Relaxed structures from a DFT study of randomly placed O atoms on N sites in Mo2N (I41/amd); 6.2 per 100 lattice sites, or 19% of the N sites

They can include metastable forms, forms that only their symmetry keeps from distorting, and reference structures, such as a clean host or a free molecule. Many lattices were held, and may come from another functional. Learned potentials proposed many of the starting structures, and made any amorphous part.

A periodic cell (128 Mo, 52 N and 12 O atoms), relaxed in PBEsol with the lattice free:
192
Lattice="-6.3618 -10.5542 -4.0512 10.5401 -6.3354 -3.9401 2.1831 -6.3037 11.9738" pbc="T T T"
Mo 2.098 -14.794 -6.053
N 4.21 -14.766 -6.088
Mo 4.23 -16.884 -5.841
Mo 4.275 -12.702 -5.799
Mo -2.109 -12.666 -4.176
Mo -0.028 -14.738 -4.076
Mo 6.319 -12.652 -4.14
N -2.146 -10.569 -4.053
N 2.136 -10.553 -4.125
Mo 6.34 -8.497 -4.146
N 2.093 -14.772 -3.956
Mo 4.211 -14.764 -3.982
Mo 2.092 -12.647 -4.023
N -6.263 -10.569 -3.994
Mo -0.016 -10.558 -4.004
N 6.341 -10.543 -3.999
N 6.313 -14.76 -3.867
Mo 8.482 -10.547 -3.868
Mo 4.222 -10.508 -3.801
Mo -4.212 -10.558 -3.749
Mo -0.02 -12.609 -2.223
Mo -0.039 -8.445 -2.219
N -2.093 -12.673 -2.075
N 6.312 -12.678 -2.071
Mo 4.22 -12.602 -2.1
Mo 4.304 -8.399 -2.119
N 6.349 -8.41 -2.063
Mo 8.447 -8.441 -2.098
N 6.38 -4.204 -2.142
N 2.036 -16.865 -1.975
Mo 4.163 -16.915 -1.999
N 6.274 -16.888 -1.99
Mo -4.207 -12.666 -1.992
Mo 8.372 -12.695 -2.012
Mo 2.059 -10.605 -2.008
Mo -4.241 -8.452 -2.024
N -2.091 -8.438 -2.007
Mo -2.09 -6.337 -1.988
Mo 4.285 -4.205 -2.014
Mo 2.089 -14.768 -1.862
N 2.08 -12.657 -1.927
Mo -2.071 -10.542 -1.942
Mo 6.343 -10.549 -1.906
O 2.101 -8.43 -1.905
Mo 2.112 -6.257 -1.922
N 2.123 -4.204 -1.888
Mo 6.352 -14.793 -1.784
Mo 6.37 -6.314 -1.816
Mo 4.127 -19.013 -0.167
Mo -4.225 -10.53 -0.154
Mo 4.237 -10.529 -0.185
Mo 0.04 -6.351 -0.224
Mo 4.229 -6.328 -0.182
O 0.052 -16.864 -0.14
Mo 0.041 -14.759 -0.114
Mo 4.167 -14.701 -0.075
O 0.022 -12.639 -0.084
Mo -0.011 -10.469 -0.146
N 0.013 -8.422 -0.124
Mo 0.008 -2.125 -0.118
N 4.213 -12.652 -0.017
Mo -2.212 -12.641 0.019
Mo 6.371 -12.638 0.016
Mo 8.433 -10.536 -0.02
Mo 6.319 -8.451 0.035
N 4.172 -8.439 -0.025
N 8.446 -8.438 -0.014
Mo 8.448 -6.339 -0.012
Mo 2.153 -16.868 0.111
Mo 6.411 -16.897 0.114
N 8.461 -12.671 0.083
N -4.232 -12.628 0.109
Mo -2.135 -8.448 0.092
Mo 10.57 -8.4 0.148
N 0.035 -4.246 0.065
N 4.227 -4.223 0.095
O 4.236 -16.935 0.166
Mo 2.146 -12.701 0.154
Mo 2.104 -8.406 0.231
Mo 2.131 -4.258 0.202
Mo -2.122 -14.784 1.732
Mo 10.548 -10.612 1.832
Mo 6.322 -6.363 1.796
Mo 1.956 -18.948 1.852
Mo 6.342 -14.81 1.896
Mo 2.096 -14.736 1.859
N -0.017 -10.556 1.945
N 4.223 -10.555 1.908
Mo 6.323 -10.562 1.854
Mo -2.137 -10.525 1.917
O -0.013 -6.297 1.908
N 4.236 -6.311 1.911
Mo 6.339 -18.976 1.971
O 4.114 -18.898 1.958
Mo -0.05 -16.828 2.033
N 4.22 -14.788 2.018
N 8.443 -14.759 2
N -0.043 -14.749 2.008
Mo 2.118 -10.55 2.008
Mo -0.046 -8.512 1.988
Mo 2.19 -6.303 1.99
N 0.026 -2.101 1.99
Mo 0 -12.672 2.071
Mo 4.241 -12.665 2.076
N 8.454 -10.543 2.078
Mo 4.245 -8.443 2.08
Mo 8.421 -8.431 2.079
Mo -4.322 -12.664 2.181
Mo 8.505 -12.639 2.166
Mo 0.056 -4.159 2.156
Mo 4.235 -4.204 2.202
Mo 4.326 -16.826 2.264
Mo 6.333 -21.107 3.795
Mo 2.057 -16.831 3.774
N -2.101 -14.772 3.822
Mo 2.101 -12.678 3.812
Mo 6.282 -8.481 3.837
Mo -2.078 -16.864 3.923
Mo 6.391 -16.857 3.912
Mo -2.111 -12.687 3.93
Mo 6.324 -12.653 3.934
Mo 10.52 -12.7 3.934
N 6.354 -10.531 3.943
O 10.584 -10.531 3.946
Mo 2.098 -8.452 3.857
Mo -2.123 -8.432 3.852
O 2.276 -19.004 3.973
N 2.13 -14.782 3.958
N 6.379 -14.763 3.995
N -2.081 -10.555 4.017
Mo 0.027 -10.619 4.03
Mo 4.192 -10.536 4.012
Mo 4.124 -6.351 4.007
Mo 2.134 -4.213 3.963
Mo 4.411 -18.999 4.07
N 6.454 -19.019 4.078
Mo -4.157 -14.759 4.12
Mo 0.027 -14.799 4.094
Mo 4.259 -14.689 4.108
Mo 8.489 -14.735 4.093
N 2.109 -10.574 4.114
Mo 0.022 -6.318 4.065
N 2.114 -6.35 4.109
Mo 8.417 -10.509 4.172
Mo 0.092 -16.91 5.826
Mo 4.206 -16.879 5.764
Mo -0.037 -12.688 5.817
Mo 4.215 -8.421 5.805
N 2.149 -16.854 5.861
Mo 8.551 -16.909 5.885
Mo -2.07 -14.717 5.94
O 2.078 -12.59 5.944
Mo 4.244 -12.64 5.87
Mo 8.429 -12.636 5.899
Mo 0.011 -8.42 5.894
N 6.278 -8.395 5.931
O 6.333 -16.872 6.048
N -2.126 -12.65 6.027
N 6.298 -12.635 6.027
N 10.549 -12.618 6.031
Mo 6.334 -10.523 6.041
N 2.119 -8.409 5.969
Mo 2.185 -18.967 6.103
O -2.074 -16.869 6.113
Mo 2.182 -14.772 6.067
Mo 6.376 -14.692 6.1
Mo 10.651 -14.746 6.13
Mo 10.596 -10.57 6.094
Mo -2.046 -10.526 6.104
N 2.123 -4.205 6.069
Mo 2.192 -10.47 6.195
Mo 2.09 -6.298 6.2
Mo 8.48 -10.512 7.74
Mo 0.063 -14.765 7.858
Mo 4.316 -14.764 7.901
N 0.1 -12.652 7.893
Mo 0.062 -10.551 7.874
N 4.335 -8.404 7.893
N 4.34 -12.624 7.963
O 8.606 -12.597 8.034
Mo 4.268 -10.505 7.978
N 0.083 -8.415 7.981
Mo 6.394 -8.393 8.034
Mo 10.75 -12.661 8.118
Mo -2.03 -12.59 8.106
Mo 2.211 -12.644 8.074
Mo 6.389 -12.607 8.115
Mo 2.185 -8.402 8.078
Mo 2.169 -10.522 9.932
Mo 2.09 -6.318 9.938
N 0.056 -10.506 9.957
Mo 4.313 -8.462 9.998

A periodic cell (128 Mo, 52 N and 12 O atoms), relaxed in PBEsol with the lattice free:
192
Lattice="-8.4104 4.1278 -7.9781 8.4053 4.1324 -7.9698 -0.0069 -12.7488 -8.1679" pbc="T T T"
N -0.025 -4.513 -24.041
N -0.008 -2.354 -22.193
Mo 0.004 -4.408 -21.947
Mo -2.076 -4.491 -20.121
Mo 2.093 -4.495 -20.095
Mo -0.016 -2.294 -20.083
Mo -4.209 -6.556 -20.028
Mo 4.196 -6.552 -20.006
Mo -0.001 -6.544 -20
N -2.115 -2.342 -20.01
N 2.094 -2.336 -20.009
Mo -0.063 1.932 -19.865
Mo -4.177 -4.477 -18.3
Mo 4.196 -4.447 -18.275
Mo -2.12 -6.49 -18.158
Mo -0.018 -4.426 -18.237
Mo -0.008 -0.258 -18.182
Mo 2.09 -6.402 -18.123
N 2.111 -0.175 -18.066
N -2.121 -4.389 -18.014
N 2.098 -4.365 -17.985
N -2.128 -0.194 -18.03
Mo -0.066 3.976 -18.039
Mo -2.119 -2.298 -17.925
Mo 2.09 -2.296 -17.918
Mo 0.005 -6.535 -16.399
Mo -4.239 -6.53 -16.312
Mo 4.199 -6.533 -16.26
N -4.221 -4.465 -16.207
N 4.195 -4.443 -16.178
Mo -6.316 -8.597 -16.065
N -4.203 -8.633 -16.1
N 0.009 -8.615 -16.099
N -0.009 -4.48 -16.116
Mo -4.206 -2.421 -16.128
Mo 4.199 -2.392 -16.098
Mo -0.005 -2.349 -16.109
N -0.009 -0.232 -16.079
Mo -0.008 1.828 -16.071
Mo -0.021 6.18 -16.149
Mo -2.101 -8.583 -16.025
Mo 6.304 -8.582 -15.961
Mo 2.05 -0.208 -15.954
Mo 2.082 -8.539 -15.923
Mo -6.311 -4.373 -15.879
Mo -2.097 -4.376 -15.909
Mo 2.083 -4.362 -15.883
Mo 6.295 -4.352 -15.896
Mo -2.07 -0.179 -15.932
O 0.003 4.05 -15.877
O -0.016 -6.478 -14.284
N -4.209 -6.487 -14.232
N 4.188 -6.463 -14.172
Mo -2.099 1.944 -14.205
Mo 2.093 1.949 -14.228
Mo -2.136 6.142 -14.186
Mo 2.125 6.08 -14.183
Mo 4.19 -8.582 -14.139
Mo -6.308 -6.53 -14.141
Mo -2.161 -6.54 -14.15
Mo 2.131 -6.528 -14.106
Mo 6.302 -6.526 -14.125
Mo -4.205 -4.333 -14.095
Mo 4.197 -4.331 -14.07
Mo -6.301 -2.284 -14.135
Mo -2.12 -2.28 -14.12
Mo 2.101 -2.275 -14.127
Mo 6.291 -2.263 -14.075
Mo -4.199 -8.599 -14.016
Mo -0.019 -8.62 -13.995
Mo -0.009 -4.279 -14.007
N -4.206 -2.22 -14.037
N -0.005 -2.22 -14.007
N 4.188 -2.214 -14.002
Mo -4.202 -0.085 -13.998
Mo -0.001 -0.103 -13.973
Mo 4.193 -0.099 -14.043
N -0.001 2.03 -13.967
N 4.19 2.005 -13.956
O 0.007 6.192 -13.991
N -4.199 2.007 -13.922
Mo 0.012 4.056 -13.755
Mo -6.337 -0.106 -12.316
Mo 2.083 -8.634 -12.188
Mo -6.327 -4.416 -12.203
Mo 6.305 -4.364 -12.152
Mo -2.108 -0.119 -12.157
Mo 6.32 -0.122 -12.209
Mo -2.129 -8.616 -12.136
Mo -4.201 -6.437 -12.133
Mo 0.01 -6.437 -12.115
Mo 4.188 -6.422 -12.074
Mo -2.096 -4.369 -12.126
Mo 2.09 -4.358 -12.053
Mo 2.088 -0.124 -12.123
N -2.11 1.968 -12.121
N 2.101 1.953 -12.139
N -2.099 6.17 -12.096
N 2.092 6.16 -12.068
Mo -0.015 -10.675 -12.03
N -2.104 -6.477 -12.047
N 2.1 -6.494 -11.99
O -6.323 -2.224 -11.982
N -2.111 -2.233 -12.022
N 2.1 -2.237 -12.03
N 6.299 -2.235 -11.973
Mo 2.068 4.034 -12.028
Mo -2.108 4.062 -12.038
Mo -4.162 -2.198 -11.93
Mo -0.002 -2.204 -11.912
Mo 4.197 -2.215 -11.909
Mo -0.002 1.979 -11.864
Mo 4.197 2.001 -11.87
Mo -4.212 1.992 -11.835
Mo -0.027 -8.575 -10.312
Mo -4.212 -4.359 -10.334
Mo -0.011 -4.384 -10.274
Mo 4.199 -4.377 -10.274
O -6.325 -0.141 -10.214
Mo 4.194 4.046 -10.158
Mo 2.106 -10.653 -10.128
Mo -2.087 -10.544 -10.118
Mo -4.179 -0.154 -10.109
N -2.12 -0.125 -10.075
Mo -0.018 -0.137 -10.057
Mo 4.205 -0.107 -10.089
N 6.297 -0.099 -10.123
N -2.098 -8.502 -10.023
O 2.098 -8.474 -10.038
Mo -2.084 -6.42 -9.958
N -2.109 -4.339 -10.008
N 2.09 -0.093 -10.042
Mo -2.079 2.008 -10.016
Mo 2.103 1.985 -10.025
Mo 6.263 1.99 -9.982
N -6.314 4.137 -9.995
Mo -4.196 4.096 -10.025
Mo -0.059 4.056 -10.046
Mo 2.09 -6.349 -9.911
N 2.091 -4.307 -9.93
Mo -6.303 -2.258 -9.857
Mo -2.086 -2.247 -9.93
Mo 2.081 -2.231 -9.944
Mo 6.285 -2.23 -9.885
Mo -6.305 2.065 -9.934
N -2.098 4.123 -9.95
O 2.125 4.166 -9.88
O 6.26 4.171 -9.921
Mo 0.004 -10.656 -8.332
N 0.006 -8.594 -8.21
O -4.177 -4.389 -8.221
O 0.005 -4.402 -8.152
O 4.168 -4.399 -8.152
Mo -0.012 -6.544 -8.132
Mo -4.21 -2.215 -8.086
Mo 0.014 -2.216 -8.074
Mo -0.003 2.01 -8.062
Mo 4.199 2.04 -8.06
N 4.187 4.128 -8.076
Mo 4.19 -2.198 -8.05
Mo -6.253 -0.063 -8.041
N -4.202 -0.133 -8.014
Mo -2.098 -0.074 -7.987
N -0.001 -0.134 -7.957
Mo 2.089 -0.085 -7.952
N 4.205 -0.118 -8.007
Mo 6.266 -0.065 -8.019
Mo -4.202 2.001 -8.048
Mo -2.104 -4.302 -7.914
Mo 2.093 -4.237 -7.838
Mo -2.151 -2.197 -6.211
Mo -2.115 2.012 -6.162
Mo 2.106 2.021 -6.154
Mo -0.006 -8.462 -6.098
Mo 2.149 -2.097 -6.149
N -0.001 -6.349 -6.032
Mo -0.027 -4.284 -5.998
N -4.227 2.061 -5.952
N -0.013 2.082 -5.957
N 4.218 2.065 -5.968
O -0.017 -2.09 -5.915
Mo -4.203 -0.041 -5.923
Mo 0.024 0.016 -5.873
Mo 4.172 -0.04 -5.925
N -2.09 -2.188 -4.125
N 2.084 -2.211 -4.053
Mo -2.088 -0.093 -4.093
Mo 2.114 -0.056 -4.109
N -2.103 2.016 -4.057
N 2.105 2.018 -4.064
Mo 0 -2.15 -3.787
Mo 0.053 -0.022 -2.036

A periodic cell (128 Mo, 52 N and 12 O atoms), relaxed in PBEsol with the lattice free:
192
Lattice="-8.4307 8.4238 0.0002 2.0917 2.0871 -12.0198 -10.546 -10.5378 -4.043" pbc="T T T"
N -16.854 -0.024 -15.967
Mo -10.529 -2.135 -14.255
N -8.449 -6.346 -14.173
Mo -14.795 -2.091 -14.226
Mo -6.363 -6.356 -14.05
Mo -10.541 -6.314 -14.108
Mo -12.606 -4.256 -14.051
Mo -6.35 -2.15 -14.138
N -8.482 -2.064 -14.051
Mo -10.55 2.069 -14.129
Mo -12.641 4.172 -14.088
Mo -8.458 -4.221 -14.016
N -4.237 -2.128 -13.989
Mo -12.668 -0.01 -13.966
N -12.646 2.06 -13.967
N -8.405 2.061 -13.975
Mo -16.829 -0.022 -13.864
O -12.656 -2.144 -13.775
Mo -8.449 -0.007 -13.673
Mo -10.476 4.194 -12.271
Mo -10.518 -4.27 -12.233
Mo -6.395 -4.246 -12.221
Mo -14.698 -0.001 -12.189
Mo -6.355 4.242 -12.248
Mo -6.313 8.393 -12.189
Mo -8.445 -6.299 -12.071
O -14.698 -2.151 -12.083
O -10.624 -2.161 -12.124
Mo -10.645 0.022 -12.067
O -6.355 2.116 -12.127
N -2.105 2.074 -12.051
N -10.563 6.258 -12.084
Mo -4.249 6.302 -12.082
N -10.564 -6.331 -12.006
N -6.338 -2.141 -12.036
Mo -6.271 -0.06 -12.013
Mo -2.142 -0.044 -12.003
N -14.774 2.076 -11.955
N -10.579 2.1 -12.019
Mo 0.025 2.118 -11.993
Mo -2.127 4.204 -12.047
N -6.374 6.299 -12.02
Mo -8.389 -2.211 -11.949
Mo -4.227 -2.085 -11.895
Mo -12.687 2.071 -11.877
Mo -4.164 2.076 -11.934
Mo -8.52 2.168 -11.867
Mo -8.461 6.272 -11.844
Mo -12.663 -2.041 -11.703
Mo -16.882 -0.079 -10.301
Mo -8.446 -0.009 -10.261
Mo -8.442 -4.195 -10.165
Mo -4.248 4.147 -10.184
N -10.539 -4.221 -10.127
N -6.348 -4.23 -10.133
N -14.814 -0.002 -10.085
Mo -4.225 -0.005 -10.11
O -10.584 4.227 -10.134
Mo -8.371 4.231 -10.105
N -6.334 4.207 -10.149
Mo -8.401 8.378 -10.072
N -6.291 8.417 -10.094
Mo -12.633 -4.279 -9.998
N -14.793 -4.213 -10.009
Mo -4.305 -4.242 -10.022
Mo -10.471 -2.09 -9.964
Mo -2.129 -2.013 -9.99
Mo -12.704 0.027 -10.003
Mo -6.334 2.054 -9.987
Mo -2.133 2.099 -9.955
Mo -10.576 -6.32 -9.907
Mo -6.336 -6.327 -9.861
Mo -14.849 -2.124 -9.919
Mo -6.341 -2.084 -9.942
N -10.529 0 -9.944
N -6.355 -0.009 -9.893
N -2.105 0.019 -9.881
Mo -10.604 2.029 -9.923
N -2.132 4.22 -9.945
Mo -6.341 6.307 -9.912
Mo -8.514 2.132 -8.282
Mo -12.668 -6.343 -8.176
Mo -12.664 -2.116 -8.19
Mo -8.492 -2.108 -8.224
N -16.87 -0.015 -8.195
Mo -4.208 2.111 -8.213
Mo -8.441 6.297 -8.185
Mo -8.461 -6.421 -8.08
Mo -16.9 -2.055 -8.133
Mo -4.241 -2.092 -8.144
O -8.425 -0.011 -8.095
Mo -12.665 2.116 -8.091
Mo -0.005 2.107 -8.141
N -4.225 4.192 -8.095
Mo -4.286 6.23 -8.068
Mo -10.584 -8.442 -7.994
Mo -10.623 -4.179 -8.001
O -8.457 -4.179 -8.009
Mo -6.268 -4.213 -8.023
Mo -14.715 -0.019 -7.996
N -4.232 0.021 -8.013
N -0.041 -0.021 -7.972
Mo -10.572 4.182 -7.967
N -8.467 4.187 -8
Mo -6.361 4.23 -8.03
Mo -6.427 8.375 -7.987
Mo -14.678 -4.172 -7.934
N -12.645 -4.22 -7.879
N -4.233 -4.187 -7.911
Mo -10.608 -0.06 -7.859
N -12.632 -0.024 -7.899
Mo -2.117 4.162 -7.852
Mo -6.294 -0.034 -7.813
Mo -2.133 0.049 -7.79
Mo -6.35 -6.31 -6.259
Mo -14.764 -2.146 -6.277
Mo -10.558 -6.334 -6.204
Mo -10.551 2.133 -6.176
N -8.475 2.08 -6.19
Mo -6.354 6.303 -6.191
Mo -8.439 -8.417 -6.071
N -12.665 -6.316 -6.076
N -12.696 -2.123 -6.07
N -8.482 -2.146 -6.126
Mo -6.444 2.047 -6.09
O -4.268 2.088 -6.08
N -0.008 2.107 -6.052
N -8.451 6.304 -6.085
N -8.443 -6.326 -5.98
N -16.85 -2.105 -6.016
Mo -10.593 -2.149 -6.011
Mo -6.374 -2.117 -6.048
N -4.241 -2.147 -6.042
N -12.685 2.089 -5.991
Mo -2.068 2.129 -6.044
Mo -4.216 4.286 -5.996
Mo -10.544 6.293 -5.986
Mo -8.454 -4.241 -5.865
Mo -4.228 -0.089 -5.915
Mo -8.446 -0.043 -5.921
Mo -8.452 4.211 -5.909
Mo -8.439 8.404 -5.873
Mo -12.654 -4.213 -5.784
Mo -12.658 -0.013 -5.817
Mo -12.599 4.185 -5.831
Mo -6.311 4.164 -4.256
Mo -10.57 -8.428 -4.233
O -14.738 -2.114 -4.159
Mo -2.137 -0.015 -4.159
N -14.766 2.075 -4.172
N -10.518 -6.352 -4.105
Mo -10.484 -4.306 -4.117
Mo -6.39 -4.255 -4.063
Mo -14.73 0.033 -4.05
Mo -6.313 -0.008 -4.122
Mo -10.548 0.06 -4.058
N -10.527 2.09 -4.089
Mo -8.384 2.084 -4.07
Mo -10.526 4.168 -4.107
Mo -12.653 -6.318 -3.967
Mo -14.814 -4.278 -4.027
Mo -12.584 -2.073 -3.956
Mo -8.382 -2.139 -4.019
Mo -4.206 -2.131 -3.951
N -6.292 2.113 -3.994
Mo -8.499 6.297 -3.966
O -6.294 6.301 -4.025
Mo -8.426 -6.299 -3.877
Mo -16.906 -2.154 -3.913
N -6.327 -2.122 -3.946
Mo -12.642 2.073 -3.896
Mo -4.192 2.091 -3.94
N -2.109 2.081 -3.931
N -10.538 6.299 -3.875
O -10.522 -2.126 -3.759
Mo -4.266 -4.24 -2.163
Mo -8.409 -0.006 -2.239
N -6.304 4.226 -2.171
Mo -4.223 4.195 -2.168
Mo -4.216 0 -2.13
N -2.121 0 -2.069
Mo -8.329 4.246 -2.107
N -6.325 -0.006 -2.013
Mo -10.524 2.039 -1.967
O -10.548 4.247 -1.966
Mo -8.44 8.408 -2.023
Mo -6.297 -2.108 -1.851
Mo -6.292 2.089 -1.897
Mo -2.107 2.105 -1.85
Mo -6.279 6.345 -1.867
Mo -2.102 -2.067 -1.795
N -4.226 4.215 -0.085
